Relaxed structures from a DFT study of the reaction NH2* + H* → NH* + H2(g) (elimination from an adsorbed fragment; the group's H leaves with the other site's H) at two neighbouring top atoms (In-NH2 and In-H) on otherwise H-covered InN(0001)

They can include metastable forms and reference structures, such as a clean host or a free molecule. Learned potentials proposed many of the starting structures, and made any amorphous part.

A slab (B3F9H17In48N49), relaxed in r2SCAN+rVV10 with the first 45 atoms held:
126
Lattice="12.2549 0 0 -6.1275 10.6131 0 0 0 30" pbc="T T F"
F 3.507 1.156 6
F 9.5 2.459 6
F -0.753 3.46 6
F -2.62 4.693 6
F 3.373 5.997 6
F 5.375 6.998 6
F 3.507 8.231 6
F -2.754 9.535 6
F -0.753 10.536 6
B 4.085 0 6.457
B -2.042 3.538 6.457
B 4.085 7.075 6.457
H 10.213 0 6.987
H 1.021 1.769 6.987
H 7.149 1.769 6.987
H 4.085 3.538 6.987
H 1.021 5.307 6.987
H 7.149 5.307 6.987
H -2.043 7.075 6.987
H -5.106 8.844 6.987
H 1.021 8.844 6.987
N 4.085 0 7.997
N 10.213 0 7.997
N 1.021 1.769 7.997
N 7.149 1.769 7.997
N -2.042 3.538 7.997
N 4.085 3.538 7.997
N 1.021 5.307 7.997
N 7.149 5.307 7.997
N -2.043 7.075 7.997
N 4.085 7.075 7.997
N -5.106 8.844 7.997
N 1.021 8.844 7.997
In 2.042 0 8.685
In 8.17 0 8.685
In -1.021 1.769 8.685
In 5.106 1.769 8.685
In 2.042 3.538 8.685
In 8.17 3.538 8.685
In -1.021 5.307 8.685
In 5.106 5.307 8.685
In -4.085 7.075 8.685
In 2.042 7.075 8.685
In -1.021 8.844 8.685
In 5.106 8.844 8.685
N 5.119 1.775 10.838
N 11.226 1.766 10.846
N 2.04 3.542 10.828
N 5.113 5.312 10.846
N -4.08 7.065 10.83
N -1.012 8.828 10.834
N -4.097 10.604 10.838
N 2.049 10.603 10.83
N 8.175 3.546 10.851
N -1.036 5.316 10.851
N 2.042 7.092 10.851
N 5.096 8.845 10.851
In 1.015 1.765 11.529
In 7.167 1.766 11.535
In 4.091 3.542 11.529
In 1.011 5.323 11.522
In 7.142 8.827 11.535
In -2.036 10.603 11.509
In 10.212 0.001 11.566
In -2.038 3.537 11.574
In 7.148 5.307 11.566
In -2.045 7.089 11.576
In 4.083 7.071 11.575
In 1.011 8.853 11.576
N 10.22 0.005 13.724
N 1.029 1.765 13.671
N 7.189 1.754 13.672
N 4.085 3.529 13.671
N 1.004 5.336 13.661
N 7.141 5.302 13.724
N -2.054 7.114 13.731
N 7.142 8.802 13.672
N 0.994 8.873 13.731
N -2.036 10.601 13.656
N -2.023 3.533 13.774
N 4.08 7.056 13.774
In 5.135 1.751 14.326
In 2.027 3.564 14.332
In -4.084 10.579 14.326
In -0.972 1.736 14.437
In 8.145 3.526 14.408
In 5.11 5.247 14.437
In -1.011 5.361 14.401
In 1.99 7.094 14.401
In 5.129 8.86 14.408
In 8.18 0.002 14.47
In 8.163 7.068 14.47
In -1.041 8.879 14.499
N 5.202 1.768 16.435
N 1.995 3.619 16.439
N -4.133 10.529 16.435
N 8.213 0.007 16.597
N 8.173 3.537 16.58
N -1.016 5.385 16.574
N 8.142 7.041 16.598
N 1.971 7.11 16.574
N 5.105 8.84 16.58
N -0.915 1.749 16.667
N 5.07 5.204 16.667
N -1.069 8.928 16.673
In -2.003 3.555 16.913
In 4.05 7.049 16.913
In 4.002 0.144 17.234
In 1.214 1.762 17.231
In 3.994 3.367 17.231
In 7.161 1.752 17.366
In 1.018 5.313 17.368
In 7.16 5.294 17.434
In -2.086 7.124 17.426
In 7.157 8.825 17.366
In 1.001 8.906 17.427
In 4.09 10.597 17.434
N 3.069 1.761 18.478
H 7.037 1.808 19.099
H 1.092 5.185 19.103
H -5.083 8.961 19.099
H 10.311 0.01 19.167
H 7.092 5.229 19.167
H -2.059 7.039 19.16
H 1.062 8.841 19.16
H 3.071 1.757 19.496
